Relaxed structures from a DFT study of interstitial H in amorphous InGaZnO4 of low density (4.75 g/cm³)

They can include metastable forms and reference structures, such as a clean host or a free molecule. Learned potentials proposed many of the starting structures, and made any amorphous part.

A periodic cell (Ga24HIn24O96Zn24, charge -1), relaxed in r2SCAN:
169
Lattice="13.9776 0 0 0 13.9776 0 0 0 13.9776" pbc="T T T"
In 5.882 4.075 0.014
O 2.141 1.377 0.156
In 0.568 4.412 0.197
O 13.287 10.275 0.18
O 10.526 12.65 0.228
O 13.239 0.349 0.315
Zn 3.972 0.587 0.303
O 12.806 3.055 0.266
O 2.347 5.725 0.499
O 10.727 5.309 0.705
O 10.203 9.63 0.72
O 8.786 7.406 0.922
Ga 10.637 7.797 0.851
Ga 8.906 5.576 0.954
In 11.616 11.038 1.135
O 7.548 11.512 1.144
In 5.245 7.474 1.363
Zn 10.887 3.581 1.507
O 6.281 9.202 1.542
In 8.332 9.478 1.492
Ga 12.9 1.693 1.594
In 0.795 12.058 1.605
O 3.361 8.303 1.719
Ga 2.023 7.007 1.754
O 0.286 7.639 1.793
O 4.225 11.413 1.868
O 4.642 0.7 2.014
O 5.768 3.617 2.042
Ga 5.99 11.01 2.064
Zn 1.883 1.3 2.201
O 0.23 4.719 2.217
O 1.37 10.203 2.271
O 12.835 12.415 2.259
O 2.031 13.418 2.433
O 2.865 2.966 2.506
O 11.299 7.309 2.51
Ga 3.152 10.011 2.531
O 11.556 2.329 2.745
O 8.645 4.876 2.66
Ga 4.63 2.375 2.829
O 0.176 1.829 2.858
Zn 3.823 13.13 2.996
In 13.053 6.279 3.082
O 5.527 6.381 3.103
O 12.009 10.006 3.082
Ga 1.72 4.175 3.272
Zn 6.787 4.72 3.263
O 2.329 6.048 3.32
Zn 0.028 9.281 3.396
O 8.94 9.627 3.492
O 6.201 10.966 3.911
Ga 12.553 11.62 3.901
Ga 3.988 5.975 4.129
In 10.795 8.624 4.109
In 9.937 5.105 4.294
O 3.528 9.923 4.291
O 12.032 4.93 4.383
O 5.152 2.135 4.539
In 13.001 2.653 4.498
O 13.351 7.766 4.57
Ga 7.657 10.194 4.684
O 0.028 10.917 4.692
O 11.16 12.459 4.688
O 0.801 3.773 4.799
O 3.556 4.394 4.927
O 4.097 13.092 4.856
O 9.859 6.991 5.072
Zn 6.268 7.092 5.137
O 6.617 5.129 5.187
O 4.398 7.029 5.533
In 4.628 11.233 5.511
O 9.117 3.718 5.577
Zn 3.349 8.544 5.603
Zn 4.949 0.583 5.69
Zn 5.189 3.667 5.652
O 7.222 8.648 5.652
Zn 11.769 13.879 5.664
O 13.244 0.974 5.814
O 8.198 11.547 5.825
Zn 10.091 11.434 5.879
Zn 1.995 4.489 6.072
O 10.419 9.506 6.052
O 6.831 0.475 6.215
O 11.882 3.145 6.373
Zn 12.336 4.999 6.418
Zn 0.485 10.492 6.408
O 1.679 8.741 6.509
In 0.001 7.559 6.592
In 8.931 8.036 6.642
Zn 10.014 2.453 6.665
Ga 7.23 12.755 6.839
In 7.683 4.449 6.911
O 0.282 5.526 6.938
O 4.154 9.698 7.031
O 10.647 0.663 7.14
O 5.655 11.927 7.194
O 5.886 3.508 7.503
O 13.146 9.228 7.467
O 4.484 1.3 7.636
O 8.44 6.201 7.624
O 10.711 11.819 7.685
In 12.593 1.686 7.795
O 2.621 4.426 7.884
O 1.436 11.091 7.924
In 6.807 1.449 8.053
O 11.656 5.802 8.056
Ga 2.642 9.576 8.12
In 11.24 9.804 8.135
O 8.52 2.811 8.193
Zn 3.988 3.167 8.216
Ga 9.912 13.349 8.338
O 8.101 13.505 8.316
Ga 0.908 4.55 8.495
O 9.949 8.19 8.519
Zn 5.39 10.449 8.521
O 0.255 2.811 8.631
Ga 9.977 6.331 8.659
O 13.423 0.134 8.986
O 11.276 2.753 9.225
H 6.598 9.794 9.215
O 1.56 8.607 9.313
Zn 0.088 9.899 9.294
Ga 4.146 0.728 9.369
Ga 2.244 11.883 9.45
O 2.67 13.64 9.368
O 3.587 10.654 9.478
In 1.14 1.16 9.655
Ga 9.54 3.243 9.698
In 12.111 4.572 9.811
O 12.305 10.53 9.768
O 5.906 0.868 9.931
O 0.066 5.376 9.882
O 3.142 2.24 9.954
O 9.88 5.064 9.987
O 10.555 13.465 10.03
In 12.507 12.588 10.08
O 0.74 11.617 10.473
Zn 2.032 8.145 11.062
O 8.89 2.412 11.207
Zn 9.633 0.486 11.383
Zn 0.985 5.534 11.54
O 2.725 6.479 11.617
O 1.14 1.043 11.687
O 11.832 4.218 11.863
In 6.395 0.777 11.957
O 11.373 1.006 12.216
In 2.868 2.357 12.154
O 12.694 12.446 12.151
O 0.941 9.049 12.335
O 1.445 3.863 12.416
In 0.3 11.051 12.432
O 8.133 13.715 12.443
O 4.383 0.73 12.467
Ga 11.595 2.7 12.837
O 4.198 3.9 12.787
Ga 8.534 3.057 12.957
Ga 3.501 5.613 13.028
Zn 11.84 5.727 13.053
O 13.816 6.096 13.095
O 6.858 2.356 13.198
Ga 0.912 0.259 13.298
Ga 11.83 13.57 13.282
O 11.667 7.63 13.357
O 1.334 12.469 13.592
O 7.915 4.708 13.657
O 5.152 6.148 13.817
In 13.666 8.179 13.751
O 10.041 2.702 13.902
Zn 8.582 12.649 13.963

A periodic cell (Ga24HIn24O96Zn24, charge -1), relaxed in HSE06:
169
Lattice="13.9776 0 0 0 13.9776 0 0 0 13.9776" pbc="T T T"
In 5.879 4.077 0.005
O 13.249 10.237 0.14
O 2.152 1.348 0.162
In 0.547 4.446 0.188
O 10.537 12.631 0.229
O 13.235 0.371 0.32
Zn 3.969 0.552 0.307
O 12.798 3.07 0.253
O 2.331 5.744 0.473
O 10.721 5.307 0.708
O 10.196 9.626 0.734
Ga 10.639 7.797 0.842
O 8.792 7.404 0.918
Ga 8.908 5.577 0.954
In 11.627 11.017 1.124
O 7.529 11.495 1.12
In 5.227 7.469 1.352
Zn 10.857 3.568 1.514
O 6.272 9.188 1.499
In 8.315 9.47 1.455
Ga 12.907 1.726 1.586
In 0.821 12.074 1.646
Ga 2.013 7.005 1.746
O 3.358 8.297 1.74
O 0.28 7.623 1.753
O 4.218 11.4 1.871
O 4.648 0.697 2.017
O 5.781 3.607 2.024
Ga 5.981 10.987 2.047
Zn 1.895 1.304 2.208
O 0.228 4.739 2.203
O 12.85 12.377 2.245
O 1.365 10.21 2.279
O 2.877 2.968 2.521
O 11.312 7.334 2.503
Ga 3.144 10.006 2.544
O 2.044 13.425 2.472
O 8.666 4.871 2.663
O 0.186 1.853 2.844
O 11.574 2.336 2.752
Ga 4.643 2.374 2.823
Zn 3.842 13.129 3.014
In 13.051 6.291 3.083
O 5.527 6.366 3.072
O 11.991 10.004 3.093
Zn 6.796 4.723 3.247
Ga 1.71 4.176 3.252
O 2.348 6.027 3.29
Zn 0.026 9.29 3.416
O 8.893 9.629 3.456
O 6.175 10.938 3.893
Ga 12.544 11.615 3.897
Ga 3.998 5.976 4.108
In 10.718 8.646 4.059
In 9.93 5.117 4.313
O 3.508 9.949 4.307
O 12.011 4.971 4.387
O 5.159 2.145 4.534
In 13.032 2.626 4.506
O 13.467 7.732 4.556
Ga 7.638 10.201 4.674
O 0.009 10.924 4.709
O 11.164 12.463 4.68
O 0.804 3.779 4.786
O 3.576 4.416 4.939
O 4.112 13.088 4.876
O 9.817 7.014 5.033
O 6.636 5.134 5.182
Zn 6.272 7.094 5.155
O 4.4 7.054 5.489
In 4.629 11.234 5.523
Zn 5.204 3.677 5.648
O 9.145 3.753 5.624
Zn 3.354 8.565 5.622
Zn 4.946 0.601 5.694
O 7.236 8.656 5.654
Zn 11.737 13.888 5.67
O 13.244 0.952 5.809
O 8.192 11.584 5.767
Zn 10.079 11.432 5.86
O 10.412 9.503 6.02
Zn 2.009 4.482 6.062
O 6.82 0.483 6.238
O 11.922 3.129 6.358
Zn 12.34 4.992 6.417
Zn 0.492 10.488 6.421
O 1.691 8.747 6.54
In 0.033 7.559 6.581
In 8.94 8.042 6.63
Zn 10.046 2.483 6.716
Ga 7.241 12.762 6.831
In 7.68 4.462 6.922
O 0.275 5.532 6.945
O 4.154 9.709 7.05
O 10.662 0.664 7.163
O 5.694 11.892 7.183
O 5.893 3.523 7.506
O 13.143 9.203 7.458
O 8.437 6.216 7.615
O 4.488 1.32 7.659
O 10.677 11.8 7.672
In 12.619 1.67 7.787
O 2.61 4.416 7.883
O 1.436 11.094 7.948
In 6.799 1.456 8.062
O 11.63 5.789 8.056
Ga 2.652 9.588 8.145
In 11.25 9.807 8.114
O 8.499 2.82 8.209
Zn 3.996 3.188 8.254
Ga 9.918 13.336 8.346
O 8.113 13.507 8.303
Ga 0.895 4.523 8.48
O 9.958 8.202 8.495
Zn 5.404 10.451 8.547
O 0.286 2.769 8.604
Ga 9.965 6.345 8.659
O 13.417 0.135 9.018
O 11.259 2.784 9.174
O 1.58 8.622 9.337
H 6.603 9.774 9.27
Zn 0.098 9.903 9.29
Ga 4.144 0.736 9.38
O 2.67 13.644 9.379
O 3.592 10.671 9.497
Ga 2.244 11.886 9.474
In 1.141 1.148 9.674
Ga 9.531 3.257 9.7
O 12.313 10.551 9.732
In 12.082 4.583 9.806
O 5.908 0.863 9.936
O 0.05 5.315 9.877
O 3.149 2.237 9.981
O 9.858 5.08 9.985
O 10.556 13.445 10.037
In 12.508 12.586 10.104
O 0.752 11.607 10.505
Zn 2.062 8.16 11.087
O 8.912 2.423 11.211
Zn 9.629 0.477 11.387
Zn 0.99 5.503 11.524
O 2.723 6.463 11.603
O 1.152 1.038 11.699
O 11.793 4.206 11.846
In 6.389 0.772 11.958
O 11.355 1 12.244
In 2.87 2.35 12.172
O 12.715 12.458 12.163
O 1.454 3.852 12.445
O 0.962 9.05 12.361
O 8.115 13.713 12.442
O 4.394 0.722 12.475
In 0.31 11.045 12.456
Ga 11.577 2.7 12.841
O 4.197 3.894 12.792
Ga 8.526 3.068 12.948
Ga 3.496 5.605 13.017
Zn 11.815 5.719 13.041
O 13.794 6.088 13.059
O 6.85 2.374 13.16
Ga 0.906 0.255 13.307
O 11.658 7.624 13.348
Ga 11.836 13.567 13.296
O 1.313 12.465 13.627
O 7.907 4.709 13.666
In 13.656 8.163 13.728
O 5.139 6.145 13.814
O 10.023 2.707 13.903
Zn 8.588 12.641 13.959
